Relaxed structures from a DFT study of the Si-terminated fluorite CoSi2(111) / 4 atomic planes of bcc Mo(110) / Si-terminated fluorite CoSi2(111) junction

They can include metastable forms and reference structures, such as a clean host or a free molecule. Learned potentials proposed many of the starting structures, and made any amorphous part.

The stack (Co64Mo60Si128), relaxed in r2SCAN under constraints:
252
Lattice="10.0732 0 0 -1.5077 9.9592 0 0 0 46" pbc="T T F"
Si 9.964 0.234 6.5
Si 3.48 1.478 6.5
Si 7.069 2.723 6.5
Si 0.585 3.968 6.5
Si 4.174 5.213 6.5
Si 7.763 6.458 6.5
Si 1.279 7.703 6.5
Si 4.867 8.948 6.5
Co 7.806 0.652 7.241
Co 1.322 1.897 7.241
Co 4.911 3.142 7.241
Co 8.5 4.387 7.241
Co 2.015 5.632 7.241
Co 5.604 6.877 7.241
Co -0.88 8.122 7.241
Co 2.709 9.366 7.241
Si 5.648 1.071 7.982
Si 9.237 2.316 7.982
Si 2.752 3.561 7.982
Si 6.341 4.805 7.982
Si -0.143 6.05 7.982
Si 3.446 7.295 7.982
Si 7.035 8.54 7.982
Si 0.551 9.785 7.982
Si 7.807 0.654 9.542
Si 1.323 1.899 9.542
Si 4.912 3.144 9.542
Si 8.501 4.389 9.542
Si 2.017 5.634 9.542
Si 5.606 6.878 9.542
Si -0.878 8.123 9.542
Si 2.711 9.368 9.542
Co 5.649 1.073 10.283
Co 9.238 2.317 10.283
Co 2.754 3.562 10.283
Co 6.343 4.807 10.283
Co -0.141 6.052 10.283
Co 3.448 7.297 10.283
Co 7.037 8.542 10.283
Co 0.552 9.787 10.283
Si 9.975 0.246 11.024
Si 3.491 1.491 11.024
Si 7.08 2.736 11.024
Si 0.596 3.981 11.024
Si 4.185 5.226 11.024
Si 7.774 6.471 11.024
Si 1.289 7.716 11.024
Si 4.878 8.961 11.024
Si 5.685 1.091 12.578
Si 9.249 2.317 12.59
Si 2.766 3.605 12.58
Si 6.362 4.829 12.591
Si -0.155 6.061 12.583
Si 3.45 7.308 12.587
Si 7.051 8.53 12.582
Si 0.542 9.781 12.581
Co 3.507 1.516 13.275
Co 7.1 2.765 13.339
Co 0.603 4.007 13.327
Co 4.215 5.249 13.338
Co 4.913 8.97 13.33
Co 9.959 0.221 13.359
Co 7.781 6.48 13.355
Co 1.269 7.697 13.351
Si 2.721 9.386 13.948
Si 1.34 1.911 13.978
Si 7.816 0.69 14.106
Si 4.929 3.161 14.068
Si 8.535 4.416 14.116
Si 2.055 5.643 14.095
Si 5.633 6.909 14.122
Si -0.871 8.125 14.147
Si 3.497 1.495 15.509
Si 9.946 0.208 15.622
Si 7.092 2.762 15.579
Si 0.648 3.967 15.581
Si 4.216 5.231 15.586
Si 7.798 6.489 15.612
Si 1.261 7.669 15.616
Si 4.872 8.996 15.583
Co 1.33 1.858 16.235
Co 2.681 9.359 16.183
Co 4.944 3.155 16.432
Co 7.745 0.8 16.503
Co 8.528 4.421 16.506
Co 2.165 5.586 16.469
Co 5.648 6.907 16.538
Co -0.929 8.056 16.618
Si 6.357 4.822 16.828
Si 0.602 9.813 16.949
Si 5.483 1.025 17.015
Si 9.333 2.358 16.973
Si 2.793 3.402 17.02
Si 0.06 5.932 16.998
Si 3.46 7.392 16.973
Si 6.894 8.74 17.028
Mo 6.92 2.872 18.416
Mo 4.567 4.956 18.744
Mo 1.66 1.684 18.937
Mo 2.537 9.574 18.913
Mo 4.272 2.289 18.99
Mo 6.668 0.232 19.086
Mo 9.178 0.974 19.092
Mo 9.428 3.747 19.126
Mo 1.891 4.375 19.121
Mo 7.149 5.587 19.051
Mo 2.228 6.942 19.13
Mo 4.899 7.596 19.105
Mo -0.057 8.979 19.184
Mo -0.4 6.394 19.285
Mo 7.499 8.21 19.26
Mo 5.717 3.973 21.126
Mo 5.453 1.315 21.198
Mo 8.041 1.987 21.219
Mo 3.125 3.323 21.224
Mo 2.858 0.649 21.304
Mo 0.562 2.646 21.317
Mo 8.299 4.636 21.334
Mo 3.394 5.971 21.288
Mo 5.967 6.624 21.329
Mo 3.645 8.615 21.328
Mo 0.811 5.322 21.429
Mo 1.089 7.972 21.426
Mo 6.259 9.264 21.369
Mo -1.214 9.955 21.385
Mo 8.587 7.304 21.494
Mo 6.857 2.971 23.415
Mo 6.585 0.319 23.523
Mo 9.185 1.011 23.541
Mo 4.281 2.302 23.481
Mo 4.559 4.953 23.479
Mo 1.726 1.661 23.58
Mo 9.477 3.651 23.582
Mo 1.977 4.305 23.62
Mo 7.146 5.638 23.577
Mo 4.809 7.629 23.593
Mo 2.513 9.626 23.603
Mo 2.246 6.952 23.683
Mo 7.403 8.288 23.691
Mo -0.081 8.96 23.71
Mo -0.346 6.302 23.784
Mo 7.944 2.064 25.648
Mo 5.769 3.879 25.623
Mo 5.429 1.296 25.722
Mo 0.211 0.085 25.824
Mo 0.473 2.68 25.806
Mo 3.142 3.333 25.778
Mo 3.48 5.9 25.786
Mo 6.018 6.527 25.785
Mo 6.266 9.301 25.818
Mo 8.293 4.689 25.862
Mo 1.099 7.986 25.918
Mo 2.835 0.701 25.995
Mo 3.711 8.591 25.969
Mo 0.801 5.321 26.157
Mo 8.526 7.406 26.5
Si 8.56 1.539 27.879
Si 1.919 2.886 27.937
Si 5.324 4.348 27.912
Si 2.585 6.874 27.889
Si 6.121 7.918 27.939
Si -0.106 9.253 27.894
Si 4.776 0.464 27.96
Si 9.095 5.455 28.082
Co 6.308 2.221 28.288
Co -0.268 3.371 28.375
Co 3.218 4.69 28.442
Co 6.925 5.858 28.409
Co 7.706 9.478 28.407
Co 0.434 7.123 28.477
Co 2.697 0.919 28.727
Co 4.049 8.419 28.671
Si 7.014 0.111 29.285
Si 0.506 1.282 29.327
Si 4.119 2.609 29.292
Si 7.653 3.788 29.297
Si 1.164 5.047 29.324
Si 4.731 6.311 29.329
Si 8.361 7.516 29.332
Si 1.882 8.782 29.4
Si 6.25 2.152 30.761
Si -0.255 3.368 30.789
Si 3.324 4.634 30.815
Si 6.917 5.861 30.795
Si 0.449 7.116 30.841
Si 7.635 9.587 30.804
Si 4.038 8.366 30.929
Si 2.657 0.891 30.961
Co 6.999 0.097 31.55
Co 0.465 1.307 31.58
Co 4.11 2.58 31.558
Co 7.67 3.796 31.555
Co 1.163 5.028 31.571
Co 4.774 6.271 31.583
Co 8.351 7.513 31.571
Co 1.872 8.761 31.634
Si 4.836 0.496 32.328
Si 8.4 1.746 32.327
Si 1.928 2.969 32.321
Si 5.532 4.216 32.326
Si 9.089 5.448 32.318
Si 2.612 6.672 32.329
Si 6.202 7.961 32.319
Si -0.307 9.186 32.331
Si 6.983 0.071 33.885
Si 0.499 1.316 33.885
Si 4.088 2.561 33.885
Si 7.677 3.806 33.885
Si 1.192 5.051 33.885
Si 4.781 6.295 33.885
Si 8.37 7.54 33.885
Si 1.886 8.785 33.885
Co 4.825 0.49 34.626
Co 8.414 1.734 34.626
Co 1.929 2.979 34.626
Co 5.518 4.224 34.626
Co 9.107 5.469 34.626
Co 2.623 6.714 34.626
Co 6.212 7.959 34.626
Co -0.272 9.204 34.626
Si 2.666 0.908 35.367
Si 6.255 2.153 35.367
Si -0.229 3.398 35.367
Si 3.36 4.643 35.367
Si 6.949 5.888 35.367
Si 0.465 7.133 35.367
Si 4.054 8.378 35.367
Si 7.643 9.622 35.367
Si 4.826 0.491 36.927
Si 8.415 1.736 36.927
Si 1.931 2.981 36.927
Si 5.52 4.226 36.927
Si 9.109 5.471 36.927
Si 2.625 6.716 36.927
Si 6.214 7.961 36.927
Si -0.271 9.206 36.927
Co 2.668 0.91 37.668
Co 6.257 2.155 37.668
Co -0.227 3.4 37.668
Co 3.362 4.645 37.668
Co 6.951 5.89 37.668
Co 0.466 7.134 37.668
Co 4.055 8.379 37.668
Co 7.644 9.624 37.668
Si 6.994 0.084 38.409
Si 0.51 1.329 38.409
Si 4.099 2.573 38.409
Si 7.688 3.818 38.409
Si 1.203 5.063 38.409
Si 4.792 6.308 38.409
Si 8.381 7.553 38.409
Si 1.897 8.798 38.409

The stack (Co65Mo60Si130), relaxed in r2SCAN under constraints:
255
Lattice="10.0732 0 0 -1.5077 9.9592 0 0 0 46" pbc="T T F"
Si 5.73 0.806 6.5
Si 9.319 2.051 6.5
Si 2.835 3.296 6.5
Si 6.424 4.541 6.5
Si -0.061 5.786 6.5
Si 3.528 7.031 6.5
Si 7.117 8.275 6.5
Si 0.633 9.52 6.5
Co 3.571 1.225 7.241
Co 7.16 2.47 7.241
Co 0.676 3.714 7.241
Co 4.265 4.959 7.241
Co 7.854 6.204 7.241
Co 1.37 7.449 7.241
Co 4.959 8.694 7.241
Co 8.548 9.939 7.241
Si 7.897 0.398 7.982
Si 1.413 1.643 7.982
Si 5.002 2.888 7.982
Si 8.591 4.133 7.982
Si 2.107 5.378 7.982
Si 5.696 6.623 7.982
Si -0.788 7.868 7.982
Si 2.801 9.113 7.982
Si 3.573 1.226 9.542
Si 7.162 2.471 9.542
Si 0.678 3.716 9.542
Si 4.267 4.961 9.542
Si 7.856 6.206 9.542
Si 1.372 7.451 9.542
Si 4.961 8.696 9.542
Si 8.55 9.941 9.542
Co 7.899 0.4 10.283
Co 1.415 1.645 10.283
Co 5.004 2.89 10.283
Co 8.593 4.135 10.283
Co 2.109 5.38 10.283
Co 5.698 6.625 10.283
Co -0.787 7.869 10.283
Co 2.802 9.114 10.283
Si 5.741 0.819 11.024
Si 9.33 2.064 11.024
Si 2.845 3.308 11.024
Si 6.434 4.553 11.024
Si -0.05 5.798 11.024
Si 3.539 7.043 11.024
Si 7.128 8.288 11.024
Si 0.644 9.533 11.024
Si 7.902 0.442 12.577
Si 1.424 1.67 12.591
Si 4.983 2.905 12.583
Si 8.583 4.148 12.589
Si 2.112 5.371 12.583
Si 5.685 6.615 12.58
Si -0.754 7.891 12.579
Si 2.805 9.12 12.588
Co 5.739 0.856 13.33
Co 9.348 2.088 13.338
Co -0.03 5.812 13.325
Co 7.144 8.31 13.272
Co 0.658 9.568 13.338
Co 2.848 3.319 13.355
Co 6.407 4.535 13.36
Co 3.52 7.021 13.354
Si 4.973 8.711 13.949
Si 7.863 6.226 13.972
Si 10.069 -0.001 14.068
Si 3.597 1.257 14.122
Si 7.194 2.484 14.11
Si 0.695 3.752 14.113
Si 1.373 7.488 14.096
Si 4.266 4.966 14.15
Si 7.128 8.291 15.506
Si 5.776 0.812 15.583
Si 9.353 2.074 15.578
Si 2.856 3.334 15.612
Si 6.402 4.514 15.625
Si -0.074 5.842 15.58
Si 3.493 6.999 15.622
Si 0.645 9.558 15.586
Co 7.812 6.207 16.226
Co 4.951 8.657 16.186
Co 10.063 0.006 16.428
Co 3.598 1.272 16.538
Co 7.319 2.424 16.51
Co 0.699 3.74 16.497
Co 1.303 7.581 16.473
Co 4.208 4.894 16.628
Si 1.428 1.655 16.823
Si 7.877 0.217 17.016
Si 5.226 2.777 17.025
Si 8.613 4.243 16.986
Si 1.952 5.547 17.001
Si 5.717 6.672 16.95
Si -0.953 7.879 17.014
Si 2.891 9.138 16.973
Mo 9.479 1.915 18.384
Mo 0.312 9.869 18.747
Mo 7.607 6.478 18.923
Mo 5.201 8.54 18.926
Mo 2.07 2.546 19.047
Mo 7.798 9.167 18.995
Mo 4.395 0.628 19.106
Mo 6.92 1.257 19.095
Mo 7.28 3.835 19.107
Mo -0.077 4.52 19.13
Mo 0.149 7.123 19.109
Mo 2.634 7.851 19.131
Mo 5.001 5.89 19.189
Mo 4.61 3.282 19.256
Mo 2.5 5.174 19.282
Mo 0.685 0.885 21.137
Mo 8.169 0.226 21.22
Mo 8.446 2.883 21.231
Mo -1.084 8.183 21.223
Mo 3.269 1.532 21.323
Mo 0.956 3.543 21.34
Mo 8.708 5.546 21.31
Mo 6.39 7.53 21.328
Mo 1.51 8.853 21.269
Mo 5.841 2.214 21.386
Mo 6.136 4.902 21.381
Mo 1.252 6.205 21.424
Mo 3.836 6.879 21.442
Mo 4.081 9.498 21.354
Mo 3.559 4.228 21.49
Mo 9.584 1.854 23.434
Mo 7.803 9.15 23.53
Mo 0.334 9.82 23.455
Mo 4.42 0.542 23.604
Mo 6.991 1.214 23.562
Mo 2.11 2.55 23.573
Mo 4.662 3.237 23.647
Mo 7.287 3.884 23.556
Mo -0.184 4.539 23.57
Mo 7.568 6.545 23.599
Mo 0.102 7.179 23.559
Mo 4.979 5.886 23.729
Mo 2.676 7.859 23.703
Mo 5.244 8.532 23.684
Mo 2.392 5.211 23.796
Mo 0.64 0.837 25.524
Mo 8.507 2.88 25.66
Mo -1.008 8.142 25.72
Mo 8.106 0.236 25.796
Mo 3.183 1.579 25.813
Mo 5.733 2.297 25.79
Mo 8.827 5.541 25.805
Mo 1.474 8.842 25.805
Mo 1.052 3.492 25.889
Mo 6.156 4.87 25.857
Mo 3.852 6.868 26.018
Mo 1.334 6.113 26.094
Mo 6.433 7.511 26.118
Mo 4.025 9.596 26.132
Mo 3.648 4.166 26.769
Si 1.753 0.258 27.621
Si -0.196 1.794 27.617
Si 7.285 1.922 27.632
Si 7.896 4.218 27.689
Co 8.099 9.256 27.671
Si 5.275 5.891 28.035
Si 8.594 6.981 27.987
Si 2.454 8.146 28.045
Si 4.46 1.809 28.058
Si 5.722 9.318 28.127
Si 1.491 4.493 28.211
Co 5.866 3.638 28.537
Co 2.201 2.336 28.551
Co 3.088 6.065 28.674
Co 0.199 8.407 28.799
Co -0.564 5.113 28.919
Co 6.619 7.445 28.928
Co 3.667 9.825 28.987
Co 8.563 0.998 29.169
Si 3.732 3.984 29.527
Si 3.04 0.268 29.686
Si 0.049 2.897 29.709
Si 7.281 5.387 29.723
Si 1.038 6.543 29.696
Si 4.425 7.751 29.691
Si 6.459 1.575 29.814
Si 8.118 8.999 29.839
Si 2.267 2.367 31.042
Si 5.901 3.652 31.098
Si 3.051 6.097 31.123
Si -0.584 4.919 31.212
Si 6.598 7.396 31.241
Si 0.146 8.579 31.176
Si 3.69 9.835 31.264
Si 8.802 1.162 31.358
Co 3.743 4.007 31.809
Co 3.018 0.333 31.919
Co 0.171 2.835 31.94
Co 7.311 5.284 31.937
Co 0.905 6.528 31.949
Co 6.614 1.596 31.999
Co 4.427 7.758 31.955
Co 8.069 9.021 32.016
Si 0.907 0.762 32.715
Si 4.438 1.983 32.699
Si 8.076 3.247 32.713
Si 1.627 4.456 32.683
Si 5.151 5.675 32.692
Si 8.79 6.928 32.704
Si 2.277 8.217 32.706
Si 5.859 9.437 32.718
Si 3.048 0.325 34.257
Si 6.637 1.57 34.257
Si 0.153 2.815 34.257
Si 3.742 4.06 34.257
Si 7.331 5.304 34.257
Si 0.847 6.549 34.257
Si 4.436 7.794 34.257
Si 8.024 9.039 34.257
Co 0.89 0.743 34.999
Co 4.479 1.988 34.999
Co 8.068 3.233 34.999
Co 1.583 4.478 34.999
Co 5.172 5.723 34.999
Co 8.761 6.968 34.999
Co 2.277 8.213 34.999
Co 5.866 9.458 34.999
Si 8.805 1.162 35.74
Si 2.32 2.407 35.74
Si 5.909 3.652 35.74
Si -0.575 4.897 35.74
Si 3.014 6.142 35.74
Si 6.603 7.387 35.74
Si 0.119 8.631 35.74
Si 3.708 9.876 35.74
Si 0.891 0.745 37.299
Si 4.48 1.99 37.299
Si 8.069 3.235 37.299
Si 1.585 4.48 37.299
Si 5.174 5.725 37.299
Si 8.763 6.97 37.299
Si 2.279 8.215 37.299
Si 5.868 9.46 37.299
Co 8.806 1.164 38.04
Co 2.322 2.409 38.04
Co 5.911 3.654 38.04
Co -0.573 4.899 38.04
Co 3.016 6.143 38.04
Co 6.605 7.388 38.04
Co 0.121 8.633 38.04
Co 3.71 9.878 38.04
Si 3.059 0.338 38.781
Si 6.648 1.582 38.781
Si 0.164 2.827 38.781
Si 3.753 4.072 38.781
Si 7.342 5.317 38.781
Si 0.857 6.562 38.781
Si 4.446 7.807 38.781
Si 8.035 9.052 38.781

The stack (Co64Mo60Si128), relaxed in r2SCAN under constraints:
252
Lattice="10.0732 0 0 -1.5077 9.9592 0 0 0 46" pbc="T T F"
Si 5.73 0.806 6.5
Si 9.319 2.051 6.5
Si 2.835 3.296 6.5
Si 6.424 4.541 6.5
Si -0.061 5.786 6.5
Si 3.528 7.031 6.5
Si 7.117 8.275 6.5
Si 0.633 9.52 6.5
Co 3.571 1.225 7.241
Co 7.16 2.47 7.241
Co 0.676 3.714 7.241
Co 4.265 4.959 7.241
Co 7.854 6.204 7.241
Co 1.37 7.449 7.241
Co 4.959 8.694 7.241
Co 8.548 9.939 7.241
Si 7.897 0.398 7.982
Si 1.413 1.643 7.982
Si 5.002 2.888 7.982
Si 8.591 4.133 7.982
Si 2.107 5.378 7.982
Si 5.696 6.623 7.982
Si -0.788 7.868 7.982
Si 2.801 9.113 7.982
Si 3.573 1.226 9.542
Si 7.162 2.471 9.542
Si 0.678 3.716 9.542
Si 4.267 4.961 9.542
Si 7.856 6.206 9.542
Si 1.372 7.451 9.542
Si 4.961 8.696 9.542
Si 8.55 9.941 9.542
Co 7.899 0.4 10.283
Co 1.415 1.645 10.283
Co 5.004 2.89 10.283
Co 8.593 4.135 10.283
Co 2.109 5.38 10.283
Co 5.698 6.625 10.283
Co -0.787 7.869 10.283
Co 2.802 9.114 10.283
Si 5.741 0.819 11.024
Si 9.33 2.064 11.024
Si 2.845 3.308 11.024
Si 6.434 4.553 11.024
Si -0.05 5.798 11.024
Si 3.539 7.043 11.024
Si 7.128 8.288 11.024
Si 0.644 9.533 11.024
Si 7.885 0.394 12.581
Si 1.444 1.67 12.579
Si 5.005 2.898 12.588
Si 8.594 4.179 12.578
Si 2.116 5.408 12.591
Si 5.675 6.642 12.583
Si -0.799 7.886 12.59
Si 2.803 9.109 12.583
Co 9.343 2.088 13.275
Co 2.857 3.346 13.338
Co 6.431 4.593 13.33
Co -0.034 5.825 13.337
Co 0.66 9.549 13.324
Co 5.719 0.798 13.352
Co 3.54 7.056 13.354
Co 7.099 8.272 13.359
Si 10.062 0.002 13.976
Si 7.172 2.487 13.951
Si 3.573 1.265 14.092
Si 0.688 3.736 14.067
Si 4.288 4.994 14.121
Si 7.885 6.221 14.107
Si 1.388 7.489 14.112
Si 4.958 8.703 14.149
Si 9.329 2.069 15.509
Si 5.694 0.778 15.619
Si 2.844 3.336 15.585
Si 6.466 4.551 15.583
Si -0.029 5.81 15.577
Si 3.549 7.071 15.611
Si 7.091 8.252 15.624
Si 0.618 9.58 15.579
Co 7.151 2.439 16.188
Co 8.504 9.941 16.232
Co 0.683 3.744 16.43
Co 3.505 1.356 16.464
Co 4.286 5.008 16.537
Co 8.008 6.165 16.506
Co 1.391 7.476 16.495
Co 4.898 8.633 16.623
Si 2.119 5.392 16.825
Si 7.916 0.45 16.95
Si 1.251 1.655 17.018
Si 5.085 2.916 16.969
Si 8.571 3.961 17.015
Si 5.914 6.512 17.03
Si -0.764 7.972 16.977
Si 2.644 9.282 17
Mo 0.107 5.659 18.402
Mo 2.521 3.652 18.755
Mo 9.804 0.276 18.932
Mo 7.402 2.328 18.922
Mo -0.069 2.955 18.99
Mo 2.767 6.294 19.046
Mo 2.357 0.918 19.119
Mo 4.843 1.633 19.126
Mo 5.089 4.37 19.105
Mo 7.614 5.016 19.089
Mo 7.97 7.604 19.097
Mo 0.611 8.271 19.126
Mo 5.69 9.634 19.188
Mo 5.305 7.032 19.263
Mo 3.19 8.918 19.287
Mo 1.388 4.64 21.125
Mo 1.127 1.979 21.223
Mo 8.867 3.978 21.202
Mo -0.928 6.636 21.221
Mo 8.597 1.315 21.306
Mo 3.709 2.643 21.288
Mo 6.28 3.284 21.331
Mo 3.965 5.285 21.329
Mo 1.651 7.29 21.329
Mo -0.666 9.3 21.313
Mo 6.035 0.662 21.43
Mo 6.533 5.966 21.373
Mo 6.83 8.642 21.391
Mo 1.945 9.951 21.428
Mo 4.247 7.97 21.497
Mo 0.217 5.615 23.415
Mo -0.048 2.976 23.473
Mo 2.531 3.641 23.479
Mo 7.707 4.948 23.528
Mo 7.997 7.625 23.544
Mo 9.778 0.346 23.59
Mo 2.281 0.988 23.605
Mo 7.457 2.313 23.612
Mo 5.134 4.289 23.604
Mo 2.814 6.299 23.582
Mo 0.502 8.299 23.577
Mo 4.855 1.656 23.685
Mo 5.395 6.957 23.702
Mo 5.674 9.61 23.72
Mo 3.09 8.955 23.777
Mo 1.278 4.675 25.633
Mo -0.866 6.548 25.642
Mo 8.846 3.959 25.733
Mo 1.138 2.034 25.754
Mo 3.622 2.725 25.792
Mo 3.859 5.342 25.805
Mo 6.55 5.992 25.824
Mo 1.716 7.287 25.833
Mo -0.596 9.19 25.799
Mo 6.053 0.678 25.941
Mo 6.922 8.589 25.859
Mo 8.661 1.309 25.964
Mo 6.247 3.354 25.971
Mo 1.951 9.932 26.09
Mo 4.401 7.967 26.613
Si 0.708 0.776 27.799
Si 4.66 2.005 27.914
Si 1.815 4.38 27.938
Si 8.718 7.159 27.898
Si 6.057 9.765 27.923
Si 8.146 3.119 27.969
Si 5.226 5.666 27.961
Si 2.296 8.256 28.074
Co -0.466 5.005 28.293
Co 6.549 7.48 28.416
Co 3.065 6.168 28.465
Co 3.828 9.89 28.494
Co 2.365 2.316 28.552
Co 0.146 8.76 28.589
Co 6.038 3.668 28.682
Si 3.231 0.364 29.322
Si 0.2 2.979 29.272
Si 7.441 5.396 29.288
Si 0.89 6.586 29.307
Si 7.998 9.018 29.339
Si 6.695 1.599 29.409
Si 3.84 4.065 29.359
Si 4.486 7.822 29.351
Co 0.841 0.822 30.052
Si -0.508 4.945 30.795
Si 3.061 6.17 30.833
Si 6.637 7.423 30.837
Si 2.42 2.509 30.887
Si 5.968 3.71 30.95
Si 0.189 8.584 30.888
Si 3.732 9.908 30.871
Si 8.778 1.22 30.998
Co 0.206 2.834 31.53
Co 3.033 0.383 31.564
Co 6.672 1.601 31.627
Co 3.81 4.129 31.62
Co 7.432 5.387 31.573
Co 0.91 6.558 31.593
Co 4.483 7.848 31.597
Co 8.094 9.129 31.564
Si 2.319 8.252 32.35
Si 4.511 2.032 32.365
Si 8.126 3.308 32.37
Si 1.631 4.506 32.355
Si 5.253 5.781 32.352
Si 8.831 7.036 32.358
Si 5.921 9.477 32.38
Si 0.942 0.8 32.451
Si 3.102 0.38 33.913
Si 6.691 1.625 33.913
Si 0.207 2.87 33.913
Si 3.796 4.115 33.913
Si 7.385 5.36 33.913
Si 0.901 6.605 33.913
Si 4.49 7.85 33.913
Si 8.079 9.095 33.913
Co 0.944 0.799 34.654
Co 4.533 2.044 34.654
Co 8.122 3.289 34.654
Co 1.638 4.534 34.654
Co 5.227 5.779 34.654
Co 8.816 7.023 34.654
Co 2.332 8.268 34.654
Co 5.921 9.513 34.654
Si 8.859 1.218 35.395
Si 2.375 2.462 35.395
Si 5.964 3.707 35.395
Si -0.52 4.952 35.395
Si 3.069 6.197 35.395
Si 6.658 7.442 35.395
Si 0.173 8.687 35.395
Si 3.762 9.932 35.395
Si 0.946 0.801 36.955
Si 4.535 2.046 36.955
Si 8.124 3.291 36.955
Si 1.639 4.535 36.955
Si 5.228 5.78 36.955
Si 8.817 7.025 36.955
Si 2.333 8.27 36.955
Si 5.922 9.515 36.955
Co 8.861 1.219 37.696
Co 2.376 2.464 37.696
Co 5.965 3.709 37.696
Co -0.519 4.954 37.696
Co 3.07 6.199 37.696
Co 6.659 7.444 37.696
Co 0.175 8.689 37.696
Co 3.764 9.934 37.696
Si 3.113 0.393 38.437
Si 6.702 1.638 38.437
Si 0.218 2.883 38.437
Si 3.807 4.128 38.437
Si 7.396 5.373 38.437
Si 0.912 6.618 38.437
Si 4.501 7.862 38.437
Si 8.09 9.107 38.437
